Relaxed structures: P42/mnm SnO2(100) on R-3m CuInO2(01-12)

4 cells of SnO2(100) on 3 of CuInO2(01-12), with [001] along [01-1-1]; the film is strained by +4.2% and −5.0% in the plane and +0.0% along its normal. The learned potential PET-MAD placed the film on the substrate, for up to three pairs of terminations. DFT then relaxed up to 6 Å on each side of the interface, with the rest of the substrate held and the rest of the film rigid, and the same atoms of each slab alone.

The interface (27 Cu, 27 In, 118 O and 32 Sn atoms), relaxed in r2SCAN+rVV10:
204
Lattice="0 6.0915 0 -9.8979 0 0 0 0 56" pbc="T T F"
O -6.599 0.641 6.553
O -3.299 0.641 6.553
O 0 0.641 6.553
Cu -6.598 5.005 7.149
Cu -3.299 5.005 7.149
Cu 0 5.005 7.149
In -8.248 1.771 7.153
In -4.949 1.771 7.153
In -1.65 1.771 7.153
O -6.598 3.211 7.576
O -3.299 3.211 7.576
O 0.001 3.211 7.576
O -8.248 1.597 9.301
O -4.949 1.597 9.301
O -1.65 1.597 9.301
In -6.599 2.924 9.764
In -3.3 2.924 9.764
In 0 2.924 9.764
Cu -8.246 5.954 9.864
Cu -4.947 5.954 9.864
Cu -1.647 5.954 9.864
O -8.248 4.205 10.359
O -4.949 4.205 10.359
O -1.65 4.205 10.359
O -6.599 2.47 11.911
O -3.299 2.47 11.911
O 0 2.47 11.911
Cu -6.599 0.731 12.484
Cu -3.299 0.731 12.484
Cu 0 0.731 12.484
In -8.248 3.776 12.484
In -4.949 3.776 12.484
In -1.65 3.776 12.484
O -6.599 5.083 13.057
O -3.299 5.083 13.057
O 0 5.083 13.057
O -8.248 3.364 14.625
O -4.949 3.364 14.625
O -1.65 3.364 14.625
Cu -8.248 1.624 15.198
Cu -4.949 1.624 15.198
Cu -1.65 1.624 15.198
In -6.599 4.67 15.198
In -3.299 4.67 15.198
In 0 4.67 15.198
O -8.248 5.976 15.771
O -4.949 5.976 15.771
O -1.65 5.976 15.771
O -6.599 4.257 17.339
O -3.299 4.257 17.339
O 0 4.257 17.339
Cu -6.599 2.518 17.912
Cu -3.299 2.518 17.912
Cu 0 2.518 17.912
In -8.248 5.563 17.912
In -4.949 5.563 17.912
In -1.65 5.563 17.912
O -6.599 0.778 18.485
O -3.299 0.778 18.485
O 0 0.778 18.485
O -8.248 5.151 20.053
O -4.949 5.151 20.053
O -1.65 5.151 20.053
In -6.599 0.365 20.626
In -3.299 0.365 20.626
In 0 0.365 20.626
Cu -8.248 3.411 20.626
Cu -4.949 3.411 20.626
Cu -1.65 3.411 20.626
O -8.248 1.672 21.199
O -4.949 1.672 21.199
O -1.65 1.672 21.199
O -6.599 6.044 22.767
O -3.299 6.044 22.767
O 0 6.044 22.767
In -8.248 1.259 23.34
In -4.949 1.259 23.34
In -1.65 1.259 23.34
Cu -6.599 4.304 23.34
Cu -3.299 4.304 23.34
Cu 0 4.304 23.34
O -6.599 2.565 23.913
O -3.299 2.565 23.913
O 0 2.565 23.913
O -8.244 0.836 25.504
O -1.632 0.836 25.471
O -4.972 0.858 25.462
In -3.299 2.147 26.002
Cu -4.984 5.207 25.972
Cu -1.61 5.179 25.983
In -9.875 2.115 26.083
In -6.623 2.151 26.065
Cu -8.257 5.2 26.134
O -1.595 3.433 26.519
O -4.99 3.459 26.473
O -8.266 3.471 26.746
O -3.33 1.789 28.101
O -6.571 1.821 28.25
O -9.888 1.751 28.292
Cu -3.358 0.041 28.559
In -1.683 3.113 28.644
In -4.905 3.164 28.595
Cu -6.427 0.053 28.772
In -8.279 3.112 28.896
O -3.317 4.386 28.863
Cu -0.03 6.078 28.915
O -6.376 4.392 29.443
O -0.147 4.341 29.646
O -2.2 0.016 30.608
O -2.285 2.839 30.695
O -7.734 0.027 30.846
O -7.841 2.848 30.944
Sn -6.778 4.495 31.537
Sn -1.446 4.486 31.488
Sn -6.755 1.412 31.839
Sn -1.608 1.403 31.875
O -5.54 2.974 32.325
O -5.537 5.959 32.413
O -0.531 2.967 32.593
O -0.51 5.958 32.617
O -3.103 4.471 33.028
O -3.166 1.421 33.12
O -8.03 4.47 33.221
O -8.026 1.427 33.359
Sn -4.123 2.974 33.982
Sn -4.128 5.964 33.996
Sn -9.063 2.966 34.127
Sn -9.051 5.975 34.143
O -5.135 1.431 34.896
O -5.119 4.462 34.944
O -0.161 1.425 35.018
O -0.119 4.468 35.076
O -2.61 2.949 35.46
O -7.561 2.952 35.538
O -7.554 5.987 35.538
O -2.613 5.99 35.464
Sn -6.609 1.423 36.445
Sn -1.66 1.423 36.445
Sn -6.609 4.469 36.445
Sn -1.66 4.469 36.445
O -5.691 2.95 37.43
O -0.742 2.95 37.43
O -5.691 5.996 37.43
O -0.742 5.996 37.43
O -8.165 1.428 37.839
O -3.216 1.428 37.839
O -8.165 4.474 37.839
O -3.216 4.474 37.839
Sn -9.084 2.947 38.822
Sn -4.135 2.947 38.822
Sn -9.084 5.992 38.822
Sn -4.135 5.992 38.822
O -5.054 1.419 39.805
O -0.106 1.419 39.805
O -5.054 4.465 39.805
O -0.106 4.465 39.805
O -7.529 2.942 40.216
O -2.58 2.942 40.216
O -7.529 5.988 40.216
O -2.58 5.988 40.216
Sn -6.609 1.423 41.199
Sn -1.66 1.423 41.199
Sn -6.609 4.469 41.199
Sn -1.66 4.469 41.199
O -5.691 2.95 42.184
O -0.742 2.95 42.184
O -5.691 5.996 42.184
O -0.742 5.996 42.184
O -8.165 1.428 42.593
O -3.216 1.428 42.593
O -8.165 4.474 42.593
O -3.216 4.474 42.593
Sn -9.084 2.947 43.576
Sn -4.135 2.947 43.576
Sn -9.084 5.992 43.576
Sn -4.135 5.992 43.576
O -5.059 1.424 44.549
O -0.11 1.424 44.549
O -5.059 4.469 44.549
O -0.11 4.469 44.549
O -7.543 2.946 44.985
O -2.594 2.946 44.985
O -7.543 5.992 44.985
O -2.594 5.992 44.985
Sn -6.603 1.423 45.95
Sn -1.654 1.423 45.95
Sn -6.603 4.469 45.95
Sn -1.654 4.469 45.95
O -5.632 2.946 46.893
O -0.683 2.946 46.893
O -5.632 5.992 46.893
O -0.683 5.992 46.893
O -8.022 1.423 47.445
O -3.073 1.423 47.445
O -8.022 4.469 47.445
O -3.073 4.469 47.445
Sn -9.13 2.946 48.338
Sn -4.181 2.946 48.338
Sn -9.13 5.992 48.338
Sn -4.181 5.992 48.338
O -9.713 1.423 49.433
O -4.764 1.423 49.433
O -9.713 4.469 49.433
O -4.764 4.469 49.433

The strained slab of P42/mnm SnO2(100) alone (64 O and 32 Sn atoms), relaxed in r2SCAN+rVV10:
96
Lattice="0 6.0915 0 -9.8979 0 0 0 0 32" pbc="T T F"
O -7.259 2.944 6.587
O -2.309 2.944 6.587
O -7.259 5.99 6.587
O -2.309 5.99 6.587
Sn -6.672 1.421 7.68
Sn -1.723 1.421 7.68
Sn -6.672 4.467 7.68
Sn -1.723 4.467 7.68
O -5.552 2.944 8.564
O -0.602 2.944 8.563
O -5.551 5.99 8.564
O -0.602 5.99 8.563
O -8.113 1.421 9.127
O -3.164 1.422 9.128
O -8.113 4.467 9.127
O -3.164 4.467 9.127
Sn -9.092 2.944 10.063
Sn -4.143 2.945 10.063
Sn -9.092 5.99 10.063
Sn -4.143 5.99 10.063
O -5.083 1.422 11.027
O -0.134 1.422 11.027
O -5.083 4.468 11.027
O -0.134 4.467 11.027
O -7.551 2.944 11.466
O -2.602 2.944 11.466
O -7.551 5.99 11.466
O -2.602 5.99 11.466
Sn -6.621 1.421 12.435
Sn -1.673 1.421 12.435
Sn -6.621 4.466 12.435
Sn -1.673 4.466 12.435
O -5.703 2.948 13.419
O -0.754 2.948 13.419
O -5.703 5.994 13.419
O -0.754 5.994 13.419
O -8.177 1.425 13.828
O -3.228 1.425 13.828
O -8.177 4.471 13.828
O -3.228 4.471 13.828
Sn -9.096 2.944 14.812
Sn -4.147 2.944 14.812
Sn -9.096 5.99 14.812
Sn -4.147 5.99 14.812
O -5.067 1.417 15.795
O -0.118 1.417 15.795
O -5.067 4.463 15.795
O -0.118 4.463 15.795
O -7.541 2.939 16.206
O -2.592 2.939 16.206
O -7.541 5.985 16.206
O -2.592 5.985 16.206
Sn -6.621 1.421 17.188
Sn -1.673 1.421 17.188
Sn -6.621 4.466 17.188
Sn -1.673 4.466 17.188
O -5.703 2.948 18.173
O -0.754 2.948 18.173
O -5.703 5.994 18.173
O -0.754 5.994 18.173
O -8.177 1.425 18.582
O -3.228 1.425 18.582
O -8.177 4.471 18.582
O -3.228 4.471 18.582
Sn -9.096 2.944 19.566
Sn -4.147 2.944 19.566
Sn -9.096 5.99 19.566
Sn -4.147 5.99 19.566
O -5.071 1.421 20.538
O -0.122 1.421 20.538
O -5.071 4.467 20.538
O -0.122 4.467 20.538
O -7.555 2.944 20.974
O -2.606 2.944 20.974
O -7.555 5.989 20.974
O -2.606 5.989 20.974
Sn -6.616 1.421 21.939
Sn -1.667 1.421 21.939
Sn -6.616 4.466 21.939
Sn -1.667 4.466 21.939
O -5.645 2.944 22.882
O -0.696 2.944 22.882
O -5.645 5.99 22.882
O -0.696 5.99 22.882
O -8.034 1.421 23.434
O -3.085 1.421 23.434
O -8.034 4.466 23.434
O -3.085 4.466 23.434
Sn -9.142 2.944 24.328
Sn -4.193 2.944 24.328
Sn -9.142 5.99 24.328
Sn -4.193 5.99 24.328
O -9.725 1.421 25.423
O -4.776 1.421 25.423
O -9.725 4.467 25.423
O -4.776 4.467 25.423
